Relaxed surfaces of TaMgNa3O5 (P-1)

Miller indices refer to the conventional cell with roughly a = 5.4 Å, b = 5.4 Å, c = 8.3 Å, alpha = 102.6°, beta = 109.1°, gamma = 99.6°. A slab's termination, or an adsorbate's site, needn't be the most stable one. Unless it was free, the lattice is the bulk crystal's, which may come from another functional.

A (2-11) slab (10 Mg, 30 Na, 50 O and 10 Ta atoms), relaxed in r2SCAN+rVV10:
100
Lattice="8.9652 0 0 -1.9166 11.1132 0 0 0 24.2803" pbc="T T F"
O 5.576 2.634 7.245
Na 7.823 2.182 7.408
O 5.519 6.313 7.372
Na 5.812 8.727 7.403
Na 3.327 2.14 7.519
Na 1.213 4.49 7.496
Na -0.92 6.699 7.456
O 1.407 6.823 7.496
O 6.191 11.009 7.491
Na 3.618 11.072 7.46
O -0.805 9.06 7.647
O 3.589 4.531 7.74
Mg 3.353 6.632 7.744
O 1.11 10.891 7.728
O 1.117 1.866 7.762
Ta 5.502 4.426 7.833
Mg 1.231 8.778 7.762
O 7.616 4.466 7.931
O 3.509 8.746 7.896
Ta -0.916 11.02 7.901
O 5.689 4.329 9.731
O 3.414 6.851 9.805
Ta 3.455 8.822 9.831
O 3.399 10.816 9.823
O -0.89 11.097 9.779
Na 7.612 0.014 9.906
Na 5.518 2.017 9.913
Mg 1.004 2.153 9.859
O 7.866 2.38 9.893
O 0.871 4.243 9.936
Na 3.204 4.426 9.929
Ta 7.919 4.354 9.91
Na 1.154 6.606 9.863
Na 5.653 6.633 9.87
Na -1.036 8.674 9.933
O 1.468 8.936 9.869
Mg 1.346 11.02 9.896
O 7.871 6.325 10.034
O 3.151 2.011 10.093
O 5.487 8.857 10.143
O 7.79 4.414 11.895
O 3.588 8.723 11.95
O 3.07 0.099 11.981
O 1.118 2.202 12.036
Ta 3.107 2.069 12.068
O 3.048 4.056 12.116
Na 5.423 4.383 12.145
Na 3.301 6.438 12.135
Mg 7.742 6.513 12.092
Na 1.083 8.79 12.123
Na -1.079 10.967 12.14
Na 3.404 10.967 12.14
Na 7.641 2.031 12.157
Mg 0.983 4.308 12.188
O 5.677 6.765 12.164
O -1.359 8.619 12.244
Ta 5.618 8.752 12.213
O 5.136 2.098 12.33
O 5.654 10.722 12.299
O 0.934 6.407 12.385
O 3.238 1.964 14.138
O 0.853 4.496 14.246
O 5.573 8.81 14.188
Na 0.795 2.147 14.347
O -1.111 6.578 14.344
O 7.257 1.885 14.411
Ta 5.27 1.999 14.449
Na 3.071 4.188 14.41
Na 7.57 4.215 14.417
Na 5.52 6.395 14.351
Ta 0.805 6.467 14.37
O 0.859 8.441 14.387
Mg -1.245 8.668 14.421
Na 3.207 8.804 14.367
Na 1.112 10.807 14.374
Mg 5.461 10.915 14.385
O 5.326 0.005 14.458
O 5.31 3.97 14.475
O 3.036 6.492 14.549
O -1.267 10.837 14.501
O 1.108 6.355 16.349
O 5.215 2.075 16.384
Ta 3.223 6.395 16.448
Ta -1.242 10.914 16.38
Mg 7.493 2.043 16.518
Mg 5.372 4.189 16.536
O 5.135 6.29 16.541
O -1.358 8.955 16.519
O 0.565 1.761 16.633
O 5.697 11.043 16.552
O 7.318 3.998 16.785
Na 0.679 4.122 16.824
Na 7.512 6.331 16.785
Na 5.398 8.681 16.761
O 0.616 10.925 16.789
Na 3.19 10.862 16.82
Na 2.913 2.094 16.877
O 3.206 4.508 16.908
Na 0.902 8.639 16.872
O 3.148 8.187 17.035

A (-113) slab (10 Mg, 30 Na, 50 O and 10 Ta atoms), relaxed in r2SCAN+rVV10:
100
Lattice="7.095 0 0 0.3703 14.0332 0 0 0 24.2988" pbc="T T F"
O 5.808 10.938 7.306
Na 5.433 8.662 7.428
O 2.333 12.233 7.402
Na 7.038 12.925 7.406
Na 5.187 1.723 7.539
O 2.907 2.271 7.52
Na 3.872 4.348 7.489
Na 2.638 7.143 7.487
O 0.372 7.612 7.504
Na 1.124 10.037 7.463
O 1.52 5.095 7.623
Mg 2.429 0.385 7.777
Mg 1.12 3.086 7.77
O 6.261 3.921 7.758
O 4.929 6.409 7.758
O 4.672 13.449 7.753
O 0.384 0.966 7.914
Ta 6.813 5.855 7.897
O 3.359 9.63 7.922
Ta 4.126 11.631 7.853
O 4.13 11.397 9.741
O 2.2 0.392 9.828
O 6.753 5.881 9.783
Ta 0.328 1.045 9.854
O 5.589 1.771 9.884
Na 3.276 2.439 9.851
O 0.91 2.935 9.883
Mg 6.07 3.758 9.922
Na 1.938 5.184 9.903
Mg 4.726 6.621 9.883
O 2.796 7.464 9.94
Na 0.439 8.051 9.936
O 5.216 8.681 9.884
Ta 3.346 9.295 9.892
Na 6.379 10.8 9.878
Na 1.992 12.239 9.876
O 1.499 10.029 10.001
Na 4.847 13.782 10.009
O 4.152 4.594 10.13
O 7.052 13.146 10.128
O 3.332 9.456 11.886
O 0.36 0.837 11.954
O 5.975 4.017 12.005
Na 2.602 0.362 12.13
Na 5.416 1.797 12.149
Ta 4.107 4.65 12.111
O 2.261 5.386 12.131
O 4.663 6.566 12.07
Na 5.601 8.813 12.149
Mg 1.383 10.232 12.09
Na 4.17 11.608 12.143
Na 1.135 3.231 12.169
Na 7.033 6.018 12.156
Mg 2.725 7.394 12.209
O 6.54 11.06 12.229
O 1.847 12.24 12.168
Ta 7.096 12.976 12.188
O 3.377 2.756 12.345
O 5.228 13.609 12.294
O 0.776 8.17 12.413
O 4.15 4.48 14.17
O 7.051 13.032 14.169
Na 6.356 3.844 14.29
O 2.608 7.597 14.298
O 2.827 0.658 14.416
Na 0.462 1.154 14.448
O 5.243 1.822 14.415
Ta 3.409 2.548 14.445
Na 2.115 5.388 14.423
Na 4.823 6.826 14.421
Ta 0.761 8.331 14.407
O 5.986 8.946 14.414
Na 3.668 9.576 14.363
O 1.312 10.162 14.359
Mg 6.477 11.006 14.416
Na 2.17 12.442 14.396
Mg 5.133 13.868 14.377
O 1.537 3.202 14.47
O 4.449 11.746 14.516
O 7.073 6.23 14.558
O 3.353 2.627 16.384
Ta 7.076 5.996 16.446
O 0.749 7.997 16.377
Ta 4.39 11.771 16.402
Mg 2.617 0.507 16.529
Mg 1.309 3.209 16.522
O 6.531 4.177 16.546
O 6.273 11.218 16.541
O 4.942 13.705 16.541
O 2.587 12.532 16.675
O 0.83 1.322 16.779
Na 5.645 1.871 16.76
Na 2.984 7.589 16.835
O 3.735 10.015 16.795
Na 1.47 10.483 16.812
Na 7.33 13.279 16.81
Na 4.165 4.701 16.893
O 1.774 5.393 16.897
Na 5.77 8.964 16.871
O 5.394 6.689 16.993
